Relaxed crystal structures

BP (R3m), relaxed in HSE06:
{"group": "R3m", "cell": {"a": 3.193, "c": 39.319}, "sites": [["B", "3a", 0, 0, 0], ["B", "3a", 0, 0, 0.1334], ["B", "3a", 0, 0, 0.3997], ["B", "3a", 0, 0, 0.5996], ["B", "3a", 0, 0, 0.8665], ["P", "3a", 0, 0, 0.0497], ["P", "3a", 0, 0, 0.1832], ["P", "3a", 0, 0, 0.45], ["P", "3a", 0, 0, 0.6499], ["P", "3a", 0, 0, 0.9163]]}

BP (P63mc), relaxed in HSE06:
{"group": "P6_3mc", "cell": {"a": 3.196, "c": 20.933}, "sites": [["B", "2b", "1/3", "2/3", 0], ["B", "2a", 0, 0, 0.2506], ["B", "2b", "1/3", "2/3", 0.3753], ["B", "2b", "1/3", "2/3", 0.626], ["P", "2b", "1/3", "2/3", 0.0946], ["P", "2a", 0, 0, 0.3441], ["P", "2b", "1/3", "2/3", 0.4688], ["P", "2b", "1/3", "2/3", 0.7194]]}

BP (P63mc), relaxed in HSE06:
{"group": "P6_3mc", "cell": {"a": 3.197, "c": 26.156}, "sites": [["B", "2b", "1/3", "2/3", 0], ["B", "2a", 0, 0, 0.1008], ["B", "2b", "1/3", "2/3", 0.3004], ["B", "2a", 0, 0, 0.4002], ["B", "2b", "1/3", "2/3", 0.7006], ["P", "2b", "1/3", "2/3", 0.0757], ["P", "2a", 0, 0, 0.1756], ["P", "2b", "1/3", "2/3", 0.3752], ["P", "2a", 0, 0, 0.475], ["P", "2b", "1/3", "2/3", 0.7754]]}

BP (R3m), relaxed in HSE06:
{"group": "R3m", "cell": {"a": 3.194, "c": 54.987}, "sites": [["B", "3a", 0, 0, 0], ["B", "3a", 0, 0, 0.1429], ["B", "3a", 0, 0, 0.2384], ["B", "3a", 0, 0, 0.4288], ["B", "3a", 0, 0, 0.6192], ["B", "3a", 0, 0, 0.7146], ["B", "3a", 0, 0, 0.8571], ["P", "3a", 0, 0, 0.036], ["P", "3a", 0, 0, 0.1785], ["P", "3a", 0, 0, 0.274], ["P", "3a", 0, 0, 0.4644], ["P", "3a", 0, 0, 0.6548], ["P", "3a", 0, 0, 0.7502], ["P", "3a", 0, 0, 0.8931]]}

Al8SbP7 (P3m1), relaxed in HSE06:
{"group": "P3m1", "cell": {"a": 7.851, "c": 6.435}, "sites": [["Al", "1a", 0, 0, 0.978], ["Al", "3d", 0.5001, 0.4999, 0.0197], ["Al", "3d", 0.1776, 0.8224, 0.522], ["Al", "1c", "2/3", "1/3", 0.5221], ["Sb", "1a", 0, 0, 0.3835], ["P", "3d", 0.5012, 0.4988, 0.3918], ["P", "3d", 0.1704, 0.8296, 0.8904], ["P", "1c", "2/3", "1/3", 0.8955]]}

GaAlP2 (Pmc21), relaxed in HSE06:
{"group": "Pmc2_1", "cell": {"a": 3.866, "b": 6.676, "c": 6.349}, "sites": [["Al", "2a", 0, 0.3334, 0], ["Ga", "2b", 0.5, 0.8336, 0.001], ["P", "2a", 0, 0.333, 0.3743], ["P", "2b", 0.5, 0.8326, 0.3753]]}

GaAl3P4 (P63mc), relaxed in HSE06:
{"group": "P6_3mc", "cell": {"a": 7.727, "c": 6.348}, "sites": [["Ga", "2b", "1/3", "2/3", 0.001], ["Al", "6c", 0.8333, 0.1667, -0.0002], ["P", "2b", "1/3", "2/3", 0.3757], ["P", "6c", 0.8334, 0.1666, 0.3744]]}

MgSiP2 (Pna21), relaxed in HSE06:
{"group": "Pna2_1", "cell": {"a": 6.568, "b": 8.039, "c": 6.34}, "sites": [["Si", "4a", 0.0691, 0.1261, 0], ["Mg", "4a", 0.0883, 0.6204, 0.996], ["P", "4a", 0.0521, 0.1071, 0.3555], ["P", "4a", 0.1032, 0.6459, 0.3963]]}

BP (R3m), relaxed in HSE06:
{"group": "R3m", "cell": {"a": 3.19, "c": 31.501}, "sites": [["B", "3a", 0, 0, 0], ["B", "3a", 0, 0, 0.2495], ["B", "3a", 0, 0, 0.417], ["B", "3a", 0, 0, 0.8332], ["P", "3a", 0, 0, 0.0628], ["P", "3a", 0, 0, 0.3124], ["P", "3a", 0, 0, 0.4791], ["P", "3a", 0, 0, 0.8954]]}

Ca2PI (R-3m), relaxed in HSE06:
{"group": "R-3m", "cell": {"a": 4.304, "c": 22.327}, "sites": [["P", "3a", 0, 0, 0], ["I", "3b", 0, 0, 0.5], ["Ca", "6c", 0, 0, 0.2706]]}
